Relaxed structures from a DFT study of Au on Ni's site in NiSi (Pnma)

They can include metastable forms and reference structures, such as a clean host or a free molecule. Learned potentials proposed many of the starting structures, and made any amorphous part.

A periodic cell (AuNi47Si48), relaxed in PBEsol:
96
Lattice="0 0 -11.022 0 -10.0772 -5.511 -10.1986 0 -5.511" pbc="T T T"
Ni -10.143 -9.24 -21.015
Si -9.296 -9.236 -18.808
Si -9.3 -5.888 -18.818
Ni -7.697 -7.558 -18.261
Ni -5.143 -7.562 -17.572
Si -6.746 -9.226 -17.001
Si -6.731 -5.888 -17.014
Si -8.564 -7.564 -16.064
Si -3.455 -7.564 -16.063
Si -8.559 -4.208 -16.061
Si -8.559 -0.835 -16.061
Ni -10.148 -9.237 -15.506
Ni -5.047 -9.231 -15.509
Ni -10.144 -5.881 -15.503
Ni -5.043 -5.887 -15.508
Ni -10.144 -2.521 -15.508
Ni -7.603 -9.227 -14.81
Ni -2.489 -9.232 -14.811
Ni -7.617 -5.896 -14.814
Ni -2.486 -5.9 -14.81
Ni -7.627 -2.522 -14.806
Si -6.008 -7.562 -14.259
Si -0.902 -7.562 -14.262
Si -6.057 -4.317 -14.165
Si -6.057 -0.726 -14.166
Si -9.3 -9.232 -13.307
Si -4.181 -9.227 -13.315
Si -9.296 -5.885 -13.296
Si -4.175 -5.882 -13.301
Si -9.295 -2.522 -13.299
Si -4.101 -2.521 -13.132
Ni -2.592 -7.554 -12.752
Ni -7.697 -7.562 -12.75
Ni -7.729 -4.209 -12.718
Ni -2.578 -4.225 -12.74
Ni -7.728 -0.835 -12.719
Ni -2.578 -0.818 -12.74
Ni -5.143 -7.558 -12.061
Ni -0.046 -7.556 -12.057
Ni -0.046 -4.199 -12.061
Ni -5.149 -4.222 -12.028
Ni -5.149 -0.82 -12.029
Si -6.731 -9.232 -11.503
Si -1.613 -9.223 -11.526
Si -6.746 -5.894 -11.489
Si -1.627 -5.886 -11.496
Si -6.744 -2.521 -11.502
Si -1.629 -2.521 -11.508
Si -8.564 -7.556 -10.553
Si -3.455 -7.556 -10.552
Si -8.568 -4.203 -10.525
Si -3.451 -4.21 -10.531
Si -8.568 -0.84 -10.525
Si -3.451 -0.833 -10.532
Ni -5.043 -9.233 -9.997
Ni -10.148 -5.883 -9.995
Ni -5.047 -5.89 -9.997
Ni -10.151 -2.521 -9.995
Ni -5.049 -2.521 -10.004
Ni -7.617 -9.224 -9.303
Ni -2.486 -9.22 -9.299
Ni -7.603 -5.893 -9.299
Ni -2.489 -5.888 -9.3
Ni -7.599 -2.521 -9.295
Ni -2.49 -2.521 -9.309
Si -0.902 -7.558 -8.75
Si -6.009 -4.209 -8.767
Si -0.899 -4.201 -8.757
Si -6.01 -0.834 -8.767
Si -0.899 -0.842 -8.757
Si -6.008 -7.558 -8.748
Si -4.175 -9.238 -7.791
Si -4.181 -5.893 -7.803
Si -9.29 -2.521 -7.797
Si -4.183 -2.521 -7.815
Ni -7.708 -4.245 -7.262
Ni -2.587 -4.205 -7.258
Ni -7.708 -0.798 -7.262
Ni -2.587 -0.838 -7.258
Ni -2.592 -7.566 -7.241
Ni -5.139 -4.222 -6.579
Ni -5.139 -0.821 -6.579
Ni -0.046 -7.564 -6.546
Ni -0.047 -4.198 -6.545
Ni -0.047 -0.845 -6.545
Si -6.84 -2.522 -6.123
Si -1.627 -9.234 -5.985
Si -1.612 -5.898 -6.015
Si -1.637 -2.521 -6
Si -3.377 -4.28 -5.09
Si -3.377 -0.763 -5.091
Au -5.072 -2.521 -4.482
Ni -2.496 -2.521 -3.786
Si -0.91 -4.202 -3.244
Si -0.91 -0.841 -3.244
Ni -0.046 -0.844 -1.04
